Relaxed structures: R-3m NaErS2(0001) on Pna21 MgGeN2(100)

8 cells of NaErS2(0001) on 3 of MgGeN2(100), with [1-100] along [010]; the film is strained by −1.1% and −2.8% in the plane and +1.6% along its normal. The learned potential PET-MAD placed the film on the substrate, for up to three pairs of terminations. DFT then relaxed up to 6 Å on each side of the interface, with the rest of the substrate held and the rest of the film rigid, and the same atoms of each slab alone.

The interface (24 Er, 42 Ge, 42 Mg, 84 N, 24 Na and 48 S atoms), relaxed in r2SCAN+rVV10:
264
Lattice="0 6.5931 0 -15.4853 0 0 0 0 51.84" pbc="T T F"
N -14.993 5.69 6.64
N -9.832 5.69 6.64
N -4.67 5.69 6.64
Mg -13.004 5.778 6.736
Mg -7.842 5.778 6.736
Mg -2.68 5.778 6.736
N -14.796 2.592 6.934
N -9.634 2.592 6.934
N -4.472 2.592 6.934
Ge -13.063 2.523 7.163
Ge -7.901 2.523 7.163
Ge -2.739 2.523 7.163
N -12.194 4.041 7.497
N -7.032 4.041 7.497
N -1.87 4.041 7.497
Ge -15.469 4.23 7.524
Ge -10.307 4.23 7.524
Ge -5.145 4.23 7.524
Mg -10.327 0.777 7.579
Mg -5.166 0.777 7.579
Mg -0.004 0.777 7.579
N -12.405 0.938 7.728
N -7.243 0.938 7.728
N -2.082 0.938 7.728
N -15.011 4.229 9.393
N -9.85 4.229 9.393
N -4.688 4.229 9.393
Mg -12.905 4.145 9.521
Mg -7.743 4.145 9.521
Mg -2.581 4.145 9.521
N -14.8 0.701 9.603
N -9.638 0.701 9.603
N -4.476 0.701 9.603
Ge -12.958 0.809 9.567
Ge -7.796 0.809 9.567
Ge -2.635 0.809 9.567
Ge -10.341 5.75 10.334
Ge -5.18 5.75 10.334
Ge -0.018 5.75 10.334
N -12.203 5.895 10.277
N -7.042 5.895 10.277
N -1.88 5.895 10.277
Mg -10.324 2.481 10.388
Mg -5.163 2.481 10.388
Mg -0.001 2.481 10.388
N -12.422 2.346 10.474
N -7.26 2.346 10.474
N -2.099 2.346 10.474
N -14.997 5.648 12.13
N -9.835 5.648 12.13
N -4.673 5.648 12.13
Mg -12.905 5.781 12.213
Mg -7.743 5.781 12.213
Mg -2.581 5.781 12.213
Ge -12.945 2.467 12.275
Ge -7.783 2.467 12.275
Ge -2.621 2.467 12.275
N -14.804 2.59 12.35
N -9.642 2.59 12.35
N -4.48 2.59 12.35
N -12.223 4.004 13.01
N -7.061 4.004 13.01
N -1.899 4.004 13.01
Mg -10.324 0.812 13.147
Mg -5.162 0.812 13.147
Mg 0 0.812 13.147
Ge -10.364 4.126 13.085
Ge -5.202 4.126 13.085
Ge -0.04 4.126 13.085
N -12.416 0.945 13.23
N -7.254 0.945 13.23
N -2.093 0.945 13.23
N -14.997 4.242 14.875
N -9.835 4.242 14.875
N -4.673 4.242 14.875
Ge -12.945 0.83 15.02
Ge -7.783 0.83 15.02
Ge -2.621 0.83 15.02
Mg -12.905 4.109 14.958
Mg -7.743 4.109 14.958
Mg -2.581 4.109 14.958
N -14.804 0.707 15.095
N -9.642 0.707 15.095
N -4.48 0.707 15.095
Ge -10.364 5.763 15.83
Ge -5.202 5.763 15.83
Ge -0.04 5.763 15.83
N -12.223 5.886 15.755
N -7.061 5.886 15.755
N -1.899 5.886 15.755
Mg -10.324 2.484 15.892
Mg -5.162 2.484 15.892
Mg 0 2.484 15.892
N -12.416 2.351 15.975
N -7.254 2.351 15.975
N -2.093 2.351 15.975
N -14.997 5.648 17.62
N -9.835 5.648 17.62
N -4.673 5.648 17.62
Mg -12.905 5.781 17.703
Mg -7.743 5.781 17.703
Mg -2.581 5.781 17.703
Ge -12.945 2.467 17.765
Ge -7.783 2.467 17.765
Ge -2.621 2.467 17.765
N -14.804 2.59 17.84
N -9.642 2.59 17.84
N -4.48 2.59 17.84
N -12.223 4.004 18.5
N -7.061 4.004 18.5
N -1.899 4.004 18.5
Mg -10.324 0.812 18.637
Mg -5.162 0.812 18.637
Mg 0 0.812 18.637
Ge -10.364 4.126 18.575
Ge -5.202 4.126 18.575
Ge -0.04 4.126 18.575
N -12.416 0.945 18.72
N -7.254 0.945 18.72
N -2.093 0.945 18.72
Mg -2.597 4.137 20.449
N -15 4.255 20.381
N -9.845 4.252 20.402
N -4.698 4.255 20.379
Ge -12.925 0.826 20.5
Ge -7.776 0.835 20.523
Ge -2.615 0.836 20.497
Mg -12.897 4.127 20.45
Mg -7.748 4.143 20.474
N -14.785 0.707 20.572
N -9.635 0.7 20.592
N -4.477 0.712 20.569
N -1.899 5.901 21.234
Mg -0.025 2.449 21.332
Mg -5.191 2.452 21.342
Ge -10.379 5.792 21.337
Ge -5.222 5.801 21.293
Ge -0.056 5.799 21.298
N -12.224 5.893 21.262
N -7.069 5.91 21.303
N -12.401 2.365 21.381
Mg -10.292 2.447 21.405
N -7.304 2.38 21.445
N -2.114 2.378 21.379
N -15.019 5.687 23.135
N -4.586 5.662 23.083
Ge -12.92 2.355 23.171
Ge -2.547 2.367 23.206
N -9.835 5.691 23.196
Ge -7.664 2.359 23.309
N -14.796 2.556 23.335
N -4.435 2.56 23.344
Mg -12.955 5.797 23.273
Mg -2.503 5.833 23.278
Mg -7.725 5.875 23.408
N -9.596 2.509 23.532
Ge -5.261 4.109 23.678
Ge -0.145 4.087 23.696
N -12.226 3.967 23.845
Ge -10.473 4.083 23.768
N -7.009 4.009 23.939
N -1.891 3.985 23.868
Mg -5.026 0.747 24.221
N -12.58 0.93 24.165
N -2.072 0.96 24.174
N -7.053 0.987 24.258
Mg -10.613 0.756 24.413
Mg -0.013 0.814 24.395
Na -13.12 2.622 25.868
Na -1.997 2.638 25.931
Na -8.95 2.695 25.964
Na -5.987 2.668 26.04
S -15.281 1.478 27.106
S -11.191 1.482 27.24
S -13.332 4.817 27.286
S -3.827 1.492 27.36
S -1.761 4.829 27.357
S -9.421 4.859 27.351
S -5.618 4.858 27.434
S -7.521 1.477 27.668
Er -13.317 0.402 28.739
Er -1.747 0.411 28.794
Er -15.275 3.748 28.777
Er -11.385 3.738 28.803
Er -3.669 3.739 28.89
Er -9.466 0.4 28.99
Er -5.586 0.401 29.029
Er -7.526 3.751 29.012
S -13.34 2.597 30.281
S -1.685 2.608 30.341
S -15.25 5.954 30.295
S -11.465 5.916 30.377
S -3.594 5.931 30.447
S -9.528 2.656 30.455
S -5.564 2.656 30.501
S -7.546 5.924 30.544
Na -15.272 1.541 32.209
Na -11.401 1.541 32.209
Na -7.53 1.541 32.209
Na -3.658 1.541 32.209
Na -13.337 4.838 32.209
Na -9.465 4.838 32.209
Na -5.594 4.838 32.209
Na -1.723 4.838 32.209
S -13.337 0.435 34.003
S -9.465 0.435 34.003
S -5.594 0.435 34.003
S -1.723 0.435 34.003
S -15.272 3.731 34.003
S -11.401 3.731 34.003
S -7.53 3.731 34.003
S -3.658 3.731 34.003
Er -13.337 2.64 35.533
Er -9.465 2.64 35.533
Er -5.594 2.64 35.533
Er -1.723 2.64 35.533
Er -15.272 5.937 35.533
Er -11.401 5.937 35.533
Er -7.53 5.937 35.533
Er -3.658 5.937 35.533
S -15.272 1.549 37.063
S -11.401 1.549 37.063
S -7.53 1.549 37.063
S -3.658 1.549 37.063
S -13.337 4.845 37.063
S -9.465 4.845 37.063
S -5.594 4.845 37.063
S -1.723 4.845 37.063
Na -13.337 0.442 38.857
Na -9.465 0.442 38.857
Na -5.594 0.442 38.857
Na -1.723 0.442 38.857
Na -15.272 3.739 38.857
Na -11.401 3.739 38.857
Na -7.53 3.739 38.857
Na -3.658 3.739 38.857
S -15.273 5.927 40.645
S -11.402 5.927 40.645
S -7.53 5.927 40.645
S -3.659 5.927 40.645
S -13.338 2.659 40.654
S -9.466 2.659 40.654
S -5.595 2.659 40.654
S -1.724 2.659 40.654
Er -15.275 1.54 42.195
Er -11.404 1.54 42.195
Er -7.532 1.54 42.195
Er -3.661 1.54 42.195
Er -13.339 4.873 42.222
Er -9.467 4.873 42.222
Er -5.596 4.873 42.222
Er -1.725 4.873 42.222
S -13.337 0.459 43.754
S -9.466 0.459 43.754
S -5.595 0.459 43.754
S -1.723 0.459 43.754
S -15.273 3.769 43.792
S -11.401 3.769 43.792
S -7.53 3.769 43.792
S -3.659 3.769 43.792
Na -13.337 2.654 45.184
Na -9.466 2.654 45.184
Na -5.595 2.654 45.184
Na -1.723 2.654 45.184

The strained slab of R-3m NaErS2(0001) alone (24 Er, 24 Na and 48 S atoms), relaxed in r2SCAN+rVV10:
96
Lattice="0 6.5931 0 -15.4853 0 0 0 0 33.6" pbc="T T F"
Na -13.34 2.631 7.207
Na -9.468 2.631 7.207
Na -5.597 2.631 7.207
Na -1.726 2.632 7.207
S -15.275 1.511 8.597
S -11.404 1.511 8.597
S -7.533 1.511 8.597
S -3.661 1.511 8.597
S -13.34 4.831 8.633
S -9.468 4.831 8.633
S -5.597 4.831 8.633
S -1.726 4.831 8.633
Er -13.34 0.413 10.139
Er -9.468 0.413 10.139
Er -5.597 0.413 10.139
Er -1.726 0.413 10.139
Er -15.275 3.75 10.153
Er -11.404 3.75 10.153
Er -7.533 3.75 10.152
Er -3.661 3.75 10.153
S -13.34 2.628 11.67
S -9.468 2.628 11.67
S -5.597 2.628 11.67
S -1.726 2.628 11.67
S -15.275 5.95 11.675
S -11.404 5.95 11.675
S -7.533 5.95 11.675
S -3.661 5.95 11.675
Na -15.276 1.549 13.474
Na -11.405 1.549 13.474
Na -7.533 1.549 13.474
Na -3.662 1.549 13.474
Na -13.34 4.845 13.474
Na -9.469 4.845 13.474
Na -5.598 4.845 13.474
Na -1.726 4.845 13.474
S -13.34 0.442 15.269
S -9.469 0.442 15.269
S -5.598 0.442 15.269
S -1.726 0.442 15.269
S -15.276 3.739 15.269
S -11.405 3.739 15.269
S -7.533 3.739 15.269
S -3.662 3.739 15.269
Er -13.34 2.648 16.799
Er -9.469 2.648 16.799
Er -5.598 2.648 16.799
Er -1.726 2.648 16.799
Er -15.276 5.944 16.799
Er -11.405 5.944 16.799
Er -7.533 5.944 16.799
Er -3.662 5.944 16.799
S -15.276 1.556 18.329
S -11.405 1.556 18.329
S -7.533 1.556 18.329
S -3.662 1.556 18.329
S -13.34 4.853 18.329
S -9.469 4.853 18.329
S -5.598 4.853 18.329
S -1.726 4.853 18.329
Na -13.34 0.45 20.123
Na -9.469 0.45 20.123
Na -5.598 0.45 20.123
Na -1.726 0.45 20.123
Na -15.276 3.747 20.123
Na -11.405 3.747 20.123
Na -7.533 3.747 20.123
Na -3.662 3.747 20.123
S -13.341 2.667 21.919
S -9.47 2.667 21.919
S -5.599 2.667 21.919
S -1.727 2.667 21.919
S -15.277 5.934 21.91
S -11.405 5.934 21.91
S -7.534 5.934 21.91
S -3.663 5.934 21.91
Er -15.279 1.548 23.461
Er -11.407 1.548 23.461
Er -7.536 1.548 23.461
Er -3.665 1.548 23.461
Er -13.342 4.881 23.488
Er -9.471 4.881 23.488
Er -5.6 4.881 23.488
Er -1.728 4.881 23.488
S -13.341 0.467 25.02
S -9.47 0.467 25.02
S -5.598 0.467 25.02
S -1.727 0.467 25.02
S -15.276 3.776 25.058
S -11.405 3.776 25.058
S -7.534 3.776 25.058
S -3.662 3.776 25.058
Na -13.341 2.662 26.45
Na -9.47 2.662 26.45
Na -5.598 2.662 26.45
Na -1.727 2.662 26.45
